Relaxed structures from a DFT study of a free-standing 0.42 nm diameter [111] nanowire of CoAl (Pm-3m); 6 atoms per repeat

They can include metastable forms, forms that only their symmetry keeps from distorting, and reference structures, such as a clean host or a free molecule. Many lattices were held, and may come from another functional.

A wire (3 Al and 3 Co atoms), relaxed in PBEsol:
6
Lattice="4.8899 0 0 0 13.7 0 0 -6.85 11.8645" pbc="T F F"
Al 2.445 3.425 4.332
Co 0 3.425 5.068
Co 1.63 2.676 6.365
Co 3.26 4.174 6.365
Al 4.075 2.039 6.733
Al 0.815 4.811 6.733

A wire (3 Al and 3 Co atoms, net moment 2.7 μB), relaxed in PBEsol:
6
Lattice="4.8899 0 0 0 13.7 0 0 -6.85 11.8645" pbc="T F F"
Al 2.445 3.425 4.349
Co 0 3.425 5.016
Co 1.63 2.631 6.39
Co 3.26 4.219 6.39
Al 4.075 2.054 6.724
Al 0.815 4.796 6.724
